Relaxed structures from a DFT study of the aqueous equilibrium [Ni(CH2N5)(H2O)5]⁺ ⇌ [Ni(CH2N5)(OH)(H2O)4] + H⁺; ligand, in any protonation state: 5-aminotetrazolate

They can include metastable forms and fragments. Learned potentials proposed many of the starting structures.

A dissolved species (1 C, 12 H, 5 N, 1 Ni and 5 O atoms, charge +1, triplet), relaxed in B3LYP-D4 in a continuum of water:
24
pbc="F F F"
Ni 0.569 0.497 0.366
N -1.546 -0.686 -2.172
C -1.522 -1.385 -0.961
N -0.821 -0.969 0.102
N -1.027 -1.887 1.059
N -1.797 -2.823 0.583
N -2.133 -2.54 -0.687
H -2.127 0.155 -2.115
H -1.901 -1.267 -2.933
O -0.858 2.049 0.406
O 2.181 -0.87 0.371
O 0.821 0.696 -1.706
O 0.3 0.17 2.434
O 2.008 1.991 0.681
H -1.405 2.076 -0.396
H -1.49 1.954 1.138
H 2.481 -1.069 -0.531
H 1.96 -1.732 0.76
H 0.783 1.611 -2.026
H 0.056 0.225 -2.132
H 1.12 0.083 2.946
H -0.133 -0.709 2.468
H 2.801 1.683 1.149
H 1.681 2.747 1.196

A dissolved species (1 C, 12 H, 5 N, 1 Ni and 5 O atoms, charge +1, triplet), relaxed in B3LYP-D4 in a continuum of water:
24
pbc="F F F"
Ni 0.308 1.022 0.443
N -1.002 -3.879 -1.216
C -0.927 -2.509 -1.169
N -0.207 -1.818 -0.273
N -0.488 -0.541 -0.563
N -1.318 -0.452 -1.561
N -1.624 -1.683 -1.976
H -1.299 -4.262 -2.11
H -0.209 -4.371 -0.813
O 1.415 -0.419 1.514
O 1.916 1.247 -0.901
O -1.189 1.003 1.93
O -0.896 2.273 -0.755
O 1.102 2.657 1.476
H 1.045 -1.259 1.159
H 1.24 -0.434 2.469
H 2.656 0.652 -0.692
H 1.674 1.034 -1.817
H -1.921 1.608 1.726
H -1.605 0.133 2.04
H -1.308 1.664 -1.402
H -0.409 2.927 -1.282
H 0.992 2.608 2.44
H 2.052 2.798 1.332

A dissolved species (1 C, 12 H, 5 N, 1 Ni and 5 O atoms, charge +1, triplet), relaxed in B3LYP-D4 in a continuum of water:
24
pbc="F F F"
Ni 1.094 0.351 0.009
N -4.135 -0.708 0.249
C -2.785 -0.894 0.084
N -1.865 0.077 0.185
N -0.705 -0.571 0.019
N -0.896 -1.845 -0.17
N -2.207 -2.093 -0.136
H -4.467 0.236 0.066
H -4.722 -1.425 -0.17
O 0.032 2.111 0.481
O 1.448 0.012 2.059
O 2.927 1.355 0.005
O 0.985 0.811 -2.047
O 1.937 -1.521 -0.472
H 0.126 2.832 -0.162
H -0.904 1.812 0.417
H 1.004 -0.782 2.4
H 1.127 0.741 2.615
H 3.586 0.989 0.618
H 3.364 1.378 -0.862
H 0.094 1.08 -2.326
H 1.205 0.048 -2.606
H 1.178 -2.14 -0.431
H 2.58 -1.853 0.176

A dissolved species (1 C, 12 H, 5 N, 1 Ni and 5 O atoms, charge +1, triplet), relaxed in B3LYP-D4 in a continuum of water:
24
pbc="F F F"
Ni -0.198 0.707 0.882
N 0.733 -2.065 -3.584
C 0.729 -1.72 -2.255
N 0.091 -0.655 -1.747
N 0.419 -0.683 -0.449
N 1.201 -1.687 -0.178
N 1.423 -2.374 -1.301
H -0.064 -1.733 -4.121
H 0.969 -3.035 -3.776
O -1.203 1.609 -0.74
O -1.93 -0.376 1.405
O 1.434 1.991 0.51
O -0.846 2.104 2.295
O 1 -0.28 2.313
H -1.01 0.976 -1.47
H -2.169 1.623 -0.65
H -1.941 -0.668 2.331
H -2.044 -1.187 0.883
H 2.293 1.56 0.651
H 1.459 2.31 -0.407
H -1.794 2.311 2.259
H -0.392 2.96 2.218
H 1.322 -1.078 1.844
H 0.516 -0.609 3.088

A dissolved species (1 C, 10 H, 5 N, 1 Ni and 4 O atoms, charge +1, triplet), relaxed in B3LYP-D4 in a continuum of water:
21
pbc="F F F"
Ni 0.429 -0.171 -0.795
N -1.25 -0.958 2.148
C -0.221 -0.017 2.212
N 0.439 0.413 1.125
N 1.355 1.288 1.573
N 1.266 1.359 2.867
N 0.281 0.554 3.307
H -1.468 -1.34 3.069
H -2.106 -0.564 1.748
O 0.844 -0.962 -2.639
O -0.386 -1.988 -0.27
O -1.276 0.809 -1.357
O 1.857 1.289 -1.15
H 0.158 -1.531 -3.026
H 1.084 -0.326 -3.333
H -1.076 -2.341 -0.854
H -0.797 -1.895 0.632
H -1.332 1.009 -2.306
H -1.408 1.66 -0.904
H 1.607 1.993 -1.77
H 1.999 1.72 -0.278

A dissolved species (1 C, 10 H, 5 N, 1 Ni and 4 O atoms, charge +1, triplet), relaxed in B3LYP-D4 in a continuum of water:
21
pbc="F F F"
Ni -0.095 -0.148 0.929
N -0.491 1.324 -2.198
C -0.667 -0.059 -2.096
N -0.461 -0.734 -0.955
N -0.741 -2.019 -1.234
N -1.122 -2.103 -2.473
N -1.083 -0.889 -3.051
H 0.5 1.583 -2.197
H -0.921 1.697 -3.044
O -0.19 0.31 2.924
O -0.81 1.736 0.517
O -0.084 -2.156 1.45
O 1.925 0.145 0.762
H 0.295 -0.283 3.521
H 0.067 1.212 3.178
H -0.802 1.862 -0.471
H -0.315 2.48 0.896
H 0.743 -2.503 1.824
H -0.238 -2.641 0.61
H 2.259 0.91 1.259
H 2.23 0.276 -0.152

A dissolved species (1 C, 12 H, 5 N, 1 Ni and 5 O atoms, charge +1, triplet), relaxed in B3LYP-D4 in a continuum of water:
24
pbc="F F F"
Ni 1.09 0.35 0.004
N -4.136 -0.701 0.287
C -2.789 -0.889 0.098
N -1.865 0.078 0.197
N -0.71 -0.571 0.005
N -0.907 -1.841 -0.198
N -2.218 -2.087 -0.147
H -4.469 0.246 0.123
H -4.732 -1.412 -0.13
O 0.025 2.105 0.493
O 1.433 -0.019 2.051
O 2.924 1.351 0.023
O 0.991 0.835 -2.047
O 1.938 -1.515 -0.497
H 0.106 2.824 -0.153
H -0.908 1.797 0.441
H 0.922 -0.771 2.392
H 1.175 0.734 2.608
H 3.597 0.946 0.595
H 3.341 1.429 -0.851
H 0.084 0.98 -2.362
H 1.341 0.123 -2.607
H 1.183 -2.138 -0.47
H 2.581 -1.855 0.147

A dissolved species with 12 outer waters (1 C, 36 H, 5 N, 1 Ni and 17 O atoms, charge +1, triplet), relaxed in B3LYP-D4 in a continuum of water:
60
pbc="F F F"
Ni 0.821 0.288 -0.002
N -4.142 -1.953 -0.323
C -2.915 -1.564 0.13
N -2.032 -0.838 -0.572
N -1.012 -0.641 0.274
N -1.251 -1.209 1.418
N -2.443 -1.803 1.371
H -4.254 -1.967 -1.333
H -4.586 -2.734 0.17
O -0.015 2.131 0.56
O 1.225 -0.249 2.018
O 2.798 1.062 0.011
O 0.6 0.885 -2.01
O 1.698 -1.553 -0.63
H 0.694 2.824 0.538
H -0.709 2.447 -0.081
H 0.397 -0.708 2.278
H 1.341 0.513 2.65
H 3.369 0.416 0.471
H 3.217 1.193 -0.885
H -0.324 0.845 -2.37
H 1.152 0.316 -2.596
H 1.092 -2.336 -0.554
H 2.463 -1.731 -0.039
O -1.992 0.798 -2.692
H -2.133 0.093 -1.988
H -2.356 0.463 -3.524
O 0.003 -3.655 -0.516
H 0.437 -4.513 -0.646
H -0.445 -3.735 0.341
O 3.867 1.491 -2.428
H 3.468 0.709 -2.865
H 3.257 2.23 -2.634
O 1.761 3.359 -2.412
H 1.346 3.882 -3.114
H 1.208 2.548 -2.311
O -1.938 3.027 -1.101
H -1.634 3.812 -1.581
H -2.051 2.331 -1.789
O 2.139 3.78 0.326
H 2.641 2.946 0.424
H 2.03 3.849 -0.649
O -3.643 -3.392 3.26
H -3.014 -4.079 3.527
H -3.14 -2.806 2.624
O 1.464 1.778 3.769
H 0.539 2.109 3.646
H 2.032 2.49 3.437
O 2.428 -0.798 -3.152
H 2.265 -1.291 -2.313
H 2.298 -1.428 -3.877
O -5.422 -4.164 1.296
H -4.8 -3.989 2.045
H -5.173 -5.04 0.967
O -1.115 2.343 3.072
H -0.814 2.293 2.132
H -1.461 3.241 3.181
O 3.637 -1.333 1.315
H 4.254 -1.863 1.84
H 2.875 -1.122 1.896

A dissolved species with 12 outer waters (1 C, 36 H, 5 N, 1 Ni and 17 O atoms, charge +1, triplet), relaxed in B3LYP-D4 in a continuum of water:
60
pbc="F F F"
Ni 0.94 1.015 -0.127
N -0.489 0.355 -3.249
C -0.531 -0.658 -2.303
N -0.105 -0.506 -1.037
N -0.245 -1.707 -0.468
N -0.714 -2.543 -1.34
N -0.924 -1.92 -2.51
H -1.112 1.132 -3
H -0.735 0.011 -4.177
O -0.346 2.582 -0.686
O 2.436 -0.37 0.5
O 1.931 1.24 -2.006
O -0.081 0.872 1.695
O 2.119 2.577 0.753
H -1.232 2.344 -1.071
H -0.53 3.157 0.079
H 2.873 -0.759 -0.304
H 2.065 -1.123 1.005
H 2.327 2.146 -2.08
H 1.239 1.145 -2.701
H 0.436 0.458 2.436
H -0.95 0.391 1.669
H 2.745 2.202 1.417
H 1.504 3.148 1.267
O -0.129 3.602 1.975
H -0.284 2.649 2.164
H -0.339 4.088 2.786
O -2.614 -4.161 -0.147
H -2.541 -5.122 -0.248
H -1.834 -3.78 -0.625
O -1.954 -3.002 2.321
H -0.978 -2.972 2.334
H -2.182 -3.492 1.497
O -3.842 -2.472 -2.195
H -3.662 -3.157 -1.52
H -2.967 -2.325 -2.604
O 1.367 -0.311 3.654
H 1.346 -1.16 3.165
H 2.238 0.085 3.445
O 3.607 1.045 2.479
H 3.465 0.408 1.741
H 4.562 1.075 2.638
O 0.938 -2.439 1.869
H 0.454 -2.228 1.019
H 1.386 -3.285 1.721
O -3.873 -0.115 -0.674
H -3.372 -0.297 0.155
H -3.868 -0.956 -1.187
O 3.111 3.634 -1.606
H 2.824 3.45 -0.682
H 2.628 4.433 -1.868
O -2.639 1.929 -1.881
H -3.127 1.172 -1.45
H -3.282 2.646 -1.975
O -2.463 -0.416 1.702
H -2.309 -1.37 1.946
H -3.022 -0.059 2.408
O 3.391 -1.08 -1.904
H 4.344 -0.995 -2.057
H 3.003 -0.212 -2.159

A dissolved species (1 C, 11 H, 5 N, 1 Ni and 5 O atoms, triplet), relaxed in B3LYP-D4 in a continuum of water:
23
pbc="F F F"
Ni 0.048 0.731 1.098
N -0.306 -1.826 -3.61
C -0.184 -1.622 -2.256
N -0.182 -2.608 -1.338
N -0.112 -1.982 -0.16
N -0.077 -0.697 -0.364
N -0.12 -0.415 -1.673
H -0.009 -2.744 -3.932
H 0.044 -1.069 -4.192
O -2.101 0.855 1.123
O 0.17 2.055 2.556
O -0.042 -0.932 2.477
O 2.195 0.562 1.023
O 0.113 2.122 -0.552
H -2.388 1.254 1.961
H -2.54 -0.01 1.091
H 0.28 2.941 2.183
H -0.036 -1.701 1.868
H 0.767 -1.02 3.007
H 2.598 1.338 1.445
H 2.553 0.55 0.12
H -0.654 2.715 -0.567
H -0.015 1.505 -1.308

A dissolved species (1 C, 9 H, 5 N, 1 Ni and 4 O atoms, triplet), relaxed in B3LYP-D4 in a continuum of water:
20
pbc="F F F"
Ni 0.948 0.71 -1.074
N -2.607 -0.941 2.544
C -1.814 -0.927 1.423
N -0.956 0.056 1.112
N -0.467 -0.318 -0.078
N -0.984 -1.448 -0.467
N -1.848 -1.869 0.459
H -2.942 -1.861 2.821
H -2.261 -0.39 3.326
O 0.958 2.029 -2.434
O 0.916 2.045 0.59
O 0.904 -0.875 -2.505
O 2.536 -0.294 -0.133
H 0.934 2.93 -2.082
H 0.186 1.659 1.128
H 0.629 2.943 0.36
H 0.18 -1.447 -2.171
H 0.614 -0.575 -3.382
H 2.552 -0.17 0.83
H 2.522 -1.257 -0.264

A dissolved species (1 C, 11 H, 5 N, 1 Ni and 5 O atoms, triplet), relaxed in B3LYP-D4 in a continuum of water:
23
pbc="F F F"
Ni -0.471 -1.147 0.407
N 1.342 3.295 -2.001
C 1.052 2.39 -1.008
N 1.443 2.523 0.275
N 1.016 1.41 0.881
N 0.409 0.659 0.009
N 0.404 1.232 -1.202
H 0.723 3.262 -2.807
H 1.522 4.242 -1.678
O -2.292 -0.111 0.899
O -1.29 -2.885 0.852
O 1.358 -2.138 -0.153
O 0.309 -0.872 2.406
O -1.071 -1.084 -1.666
H -2.838 -0.676 1.47
H -2.146 0.701 1.412
H -1.934 -3.126 0.173
H 1.312 -3.059 0.153
H 2.143 -1.765 0.279
H -0.387 -0.832 3.082
H 0.684 0.033 2.362
H -0.62 -0.257 -1.954
H -0.67 -1.795 -2.19

A dissolved species (1 C, 11 H, 5 N, 1 Ni and 5 O atoms, triplet), relaxed in B3LYP-D4 in a continuum of water:
23
pbc="F F F"
Ni 0.936 -0.087 0.063
N -2.042 1.797 0.31
C -2.131 0.501 -0.202
N -1.085 -0.332 -0.261
N -1.553 -1.46 -0.822
N -2.812 -1.298 -1.111
N -3.215 -0.073 -0.731
H -1.868 1.802 1.318
H -2.886 2.338 0.12
O 0.717 2.035 -0.163
O 2.88 0.14 0.354
O 1.245 -0.183 -2.075
O 0.955 -2.247 0.161
O 0.535 0.062 2.171
H 1.158 2.524 0.55
H -0.247 2.231 -0.06
H 3.271 -0.706 0.61
H 0.803 -0.938 -2.497
H 2.192 -0.321 -2.239
H 0.118 -2.473 -0.298
H 1.661 -2.65 -0.37
H 1.366 0.02 2.67
H 0.003 -0.68 2.502

A dissolved species (1 C, 9 H, 5 N, 1 Ni and 4 O atoms, triplet), relaxed in B3LYP-D4 in a continuum of water:
20
pbc="F F F"
Ni -0.209 -0.533 -1.427
N 1.134 0.808 3.568
C 0.391 0.35 2.507
N 0.805 0.35 1.232
N -0.202 -0.241 0.573
N -1.164 -0.577 1.386
N -0.826 -0.219 2.625
H 1.843 1.498 3.333
H 0.595 1.052 4.394
O -2.131 -1.424 -1.136
O -1.112 1.316 -1.787
O 1.727 0.371 -1.379
O 0.082 -1.576 -2.991
H -2.161 -2.362 -1.383
H -2.253 -1.4 -0.164
H -0.947 1.642 -2.687
H -0.792 2.022 -1.2
H 2.445 -0.227 -1.641
H 1.845 0.528 -0.413
H 0.932 -1.377 -3.409

A dissolved species (1 C, 9 H, 5 N, 1 Ni and 4 O atoms, triplet), relaxed in B3LYP-D4 in a continuum of water:
20
pbc="F F F"
Ni 0.538 -0.462 0.892
N -0.923 -0.677 -2.282
C -0.685 0.591 -1.749
N -0.041 0.784 -0.59
N -0.022 2.113 -0.398
N -0.647 2.688 -1.384
N -1.076 1.761 -2.259
H -0.064 -1.115 -2.626
H -1.598 -0.644 -3.047
O 1.445 1.232 1.822
O 2.112 -1.531 0.801
O -0.657 -2.047 0.151
O -1.144 0.025 2.085
H 2.413 1.233 1.744
H 1.132 1.965 1.248
H 2.901 -1.045 1.079
H -0.131 -2.85 0.008
H -0.948 -1.761 -0.753
H -0.926 0.485 2.912
H -1.676 -0.744 2.348

A dissolved species (1 C, 9 H, 5 N, 1 Ni and 4 O atoms, triplet), relaxed in B3LYP-D4 in a continuum of water:
20
pbc="F F F"
Ni -0.262 -0.173 1.502
N 0.246 -0.172 -3.816
C -0.179 0.179 -2.559
N 0.161 -0.465 -1.434
N -0.421 0.258 -0.466
N -1.069 1.273 -0.964
N -0.94 1.261 -2.291
H 0.507 -1.148 -3.928
H -0.332 0.177 -4.577
O 0.696 -1.96 0.823
O -1.406 1.604 1.818
O -0.8 -0.868 3.196
O 1.523 0.888 1.695
H 0.809 -1.769 -0.137
H 1.589 -2.095 1.178
H -1.627 1.9 0.909
H -2.257 1.445 2.258
H -0.405 -1.735 3.365
H 2.132 0.77 0.946
H 2.034 0.629 2.48

A dissolved species (1 C, 11 H, 5 N, 1 Ni and 5 O atoms, triplet), relaxed in B3LYP-D4 in a continuum of water:
23
pbc="F F F"
Ni 0.746 -0.283 -0.061
N -2.234 1.283 -0.674
C -2.064 0.761 0.596
N -0.916 0.208 1.01
N -1.169 -0.282 2.239
N -2.409 -0.032 2.541
N -3.009 0.631 1.532
H -1.448 1.857 -0.985
H -3.123 1.762 -0.801
O 0.856 1.698 -0.972
O 2.139 0.612 1.07
O 2.303 -0.973 -1.336
O -0.611 -0.998 -1.58
O 0.698 -2.143 0.982
H 1.345 1.717 -1.81
H 1.532 1.833 -0.265
H 1.776 0.799 1.947
H 2.267 -1.924 -1.529
H 3.166 -0.833 -0.913
H -1.357 -0.362 -1.617
H -0.223 -0.987 -2.469
H 0.166 -1.94 1.776
H 1.57 -2.405 1.319

A dissolved species (1 C, 11 H, 5 N, 1 Ni and 5 O atoms, triplet), relaxed in B3LYP-D4 in a continuum of water:
23
pbc="F F F"
Ni 0.652 0.164 -0.47
N -2.115 0.233 1.532
C -1.686 -1.019 1.124
N -0.569 -1.21 0.41
N -0.544 -2.523 0.114
N -1.598 -3.086 0.626
N -2.345 -2.171 1.277
H -1.37 0.803 1.935
H -2.932 0.202 2.138
O 0.598 -1.086 -2.194
O 2.412 -0.458 0.262
O 1.697 1.63 -1.596
O 0.826 1.318 1.384
O -1.15 1.2 -1.053
H 0.362 -1.967 -1.845
H 1.469 -1.198 -2.607
H 2.328 -1.361 0.598
H 1.372 2.538 -1.483
H 2.633 1.66 -1.341
H 1.082 2.243 1.244
H 1.673 0.808 1.426
H -1.022 2.153 -1.184
H -1.772 1.126 -0.296

A dissolved species with 12 outer waters (1 C, 35 H, 5 N, 1 Ni and 17 O atoms, triplet), relaxed in B3LYP-D4 in a continuum of water:
59
pbc="F F F"
Ni -0.029 1.349 0.261
N -1.826 -1.578 -3.879
C -1.211 -1.287 -2.697
N -0.735 -2.209 -1.837
N -0.274 -1.505 -0.796
N -0.476 -0.246 -1.003
N -1.061 -0.051 -2.197
H -1.614 -2.487 -4.281
H -1.872 -0.822 -4.557
O -2.143 1.475 0.676
O 0.307 2.98 1.429
O 0.168 0.071 1.984
O 2.019 1.177 -0.191
O -0.212 2.567 -1.483
H -2.3 2.245 1.278
H -2.41 0.657 1.168
H 0.852 3.623 0.953
H 0.71 -0.739 1.859
H 0.599 0.59 2.703
H 2.625 1.186 0.586
H 2.288 0.412 -0.758
H -0.948 3.228 -1.455
H -0.495 1.924 -2.163
O -2.499 -0.874 1.989
H -2.605 -1.598 1.33
H -1.535 -0.771 2.123
O 0.694 -4.532 -2.325
H 0.079 -3.769 -2.158
H 0.294 -5.287 -1.868
O 1.446 1.964 3.461
H 1.002 2.502 2.702
H 1.264 2.42 4.295
O 3.854 -1.545 2.017
H 2.959 -1.818 1.736
H 3.809 -0.566 2.059
O 2.8 -3.374 -0.927
H 2.101 -3.853 -1.432
H 2.376 -3.174 -0.068
O -3.474 1.595 -1.714
H -2.768 1.112 -2.188
H -3.146 1.54 -0.785
O 3.612 1.237 2.06
H 2.941 1.569 2.71
H 4.358 1.854 2.096
O -2.063 3.769 2.113
H -1.091 3.57 1.898
H -2.135 3.697 3.076
O -2.436 4.155 -1.551
H -2.946 3.329 -1.733
H -2.501 4.68 -2.363
O 2.768 -0.806 -1.903
H 2.803 -1.739 -1.568
H 3.66 -0.626 -2.233
O 1.244 -2.391 1.265
H 0.789 -3.062 1.796
H 0.627 -2.16 0.509
O -2.977 -2.899 0.099
H -2.293 -2.92 -0.596
H -2.973 -3.792 0.476

A dissolved species with 12 outer waters (1 C, 35 H, 5 N, 1 Ni and 17 O atoms, triplet), relaxed in B3LYP-D4 in a continuum of water:
59
pbc="F F F"
Ni 0.368 0.342 -0.391
N -2.474 1.55 -1.891
C -2.505 1.473 -0.517
N -1.458 1.082 0.229
N -1.896 1.089 1.493
N -3.142 1.442 1.513
N -3.567 1.697 0.265
H -1.6 1.951 -2.242
H -3.301 1.978 -2.302
O 0.468 1.976 -1.746
O 1.482 1.366 0.974
O 2.139 -0.544 -1.228
O -0.688 -0.755 -1.969
O 0.197 -1.338 0.926
H 1.054 1.944 -2.542
H 0.723 2.775 -1.225
H 1.217 1.117 1.87
H 2.274 -1.407 -0.751
H 2.901 0.003 -0.924
H -1.463 -0.224 -2.242
H -0.11 -0.824 -2.763
H 0.033 -1.067 1.865
H 1.047 -1.84 0.918
O 3.897 0.795 0.348
H 4.421 1.603 0.245
H 2.973 1.079 0.696
O 4.875 -1.665 1.129
H 4.6 -0.751 0.867
H 5.664 -1.852 0.599
O -2.593 -1.263 4.775
H -3.221 -0.539 4.528
H -2.527 -1.219 5.741
O 1.33 -4.805 -0.972
H 0.486 -4.287 -0.976
H 1.575 -4.893 -1.905
O 1.892 1.813 -4.075
H 1.801 0.835 -4.155
H 2.845 1.971 -3.996
O -6.131 2.562 -0.376
H -6.667 1.762 -0.471
H -5.223 2.231 -0.142
O 1.168 3.807 0.164
H 0.367 4.196 0.545
H 1.274 2.904 0.616
O -4.31 0.744 3.944
H -3.958 1.081 3.077
H -4.298 1.511 4.536
O -0.969 -3.267 -0.738
H -0.984 -2.538 -1.392
H -0.707 -2.774 0.067
O 1.391 -0.865 -3.783
H 1.696 -1.648 -4.266
H 1.864 -0.866 -2.913
O -0.389 -0.278 3.361
H -1.069 -0.717 3.921
H -0.926 0.341 2.803
O 2.455 -2.68 0.352
H 3.397 -2.568 0.618
H 2.306 -3.546 -0.091
